Relaxed point defects in GaNaSb2Sr3Te2 (P21/c)

Each is one defect in a periodic cell, named by the atoms that it adds and removes. Nearby atoms may have rearranged, and its site needn't be the most stable one. Unless it was free, the lattice is the bulk crystal's, which may come from another functional.

One Te vacancy (Ga8Na8Sb16Sr24Te15), relaxed in r2SCAN+rVV10:
71
Lattice="1.401 9.5279 -8.0144 0 -19.0557 0 -17.0598 -9.5279 8.0296" pbc="T T T"
Sb -1.094 -10.875 -5.176
Sb -1.098 -1.341 -5.173
Sb -0.929 -5.763 -4.798
Sb -0.934 3.765 -4.792
Te -5.121 -13.127 -4.379
Te -5.109 -3.622 -4.372
Te -5.153 -8.299 -4.348
Te -5.154 1.235 -4.311
Ga -0.387 -12.958 -3.535
Na -0.386 -8.431 -3.499
Ga -0.395 -3.432 -3.535
Na -0.385 1.102 -3.492
Sr -3.485 -10.684 -2.763
Sr -3.49 -1.153 -2.755
Sr -3.45 -15.501 -2.616
Sr -3.445 -5.985 -2.617
Sr -7.44 -13.099 -2.005
Sr -7.512 -8.336 -1.989
Sr -7.44 -3.579 -2.008
Sr -7.543 1.196 -1.968
Sr -11.508 -10.744 -1.388
Sr -11.509 -1.231 -1.391
Sr -11.466 -15.458 -1.223
Sb -1.8 -12.95 -1.168
Sr -11.472 -5.925 -1.244
Sb -1.808 -3.421 -1.172
Sb -1.639 -18.057 -0.789
Sb -1.639 -8.528 -0.79
Ga -14.555 -17.736 -0.451
Na -14.555 -13.196 -0.497
Ga -14.553 -8.194 -0.472
Na -14.564 -3.66 -0.495
Te -5.802 -10.674 -0.356
Te -5.827 -1.138 -0.356
Te -5.843 -15.53 -0.32
Te -5.835 -5.997 -0.321
Te -9.818 -13.064 0.334
Te -9.816 -3.532 0.325
Te -9.849 -8.381 0.367
Na -1.086 -15.396 0.505
Ga -1.096 -10.86 0.468
Na -1.1 -5.864 0.508
Ga -1.076 -1.331 0.468
Sb -14.017 -10.527 0.792
Sb -13.975 -1.005 0.804
Sb -13.834 -15.639 1.18
Sb -13.855 -6.108 1.174
Sr -4.188 -3.604 1.25
Sr -4.181 -13.136 1.25
Sr -4.142 -17.844 1.395
Sr -4.149 -8.308 1.403
Sr -8.17 -20.229 1.983
Sr -8.214 -15.478 2.012
Sr -8.14 -10.714 2.004
Sr -8.216 -5.955 2.017
Sr -12.207 -13.073 2.626
Sr -12.206 -3.547 2.618
Sr -12.133 -17.912 2.729
Sr -12.171 -8.373 2.761
Na -15.247 -20.167 3.5
Ga -15.249 -15.627 3.548
Na -15.255 -10.63 3.507
Ga -15.252 -6.104 3.55
Te -10.514 -20.285 4.335
Te -10.516 -10.753 4.349
Te -10.546 -15.446 4.363
Te -10.556 -5.917 4.388
Sb -14.705 -22.832 4.813
Sb -14.713 -13.292 4.81
Sb -14.537 -17.719 5.167
Sb -14.533 -8.193 5.195
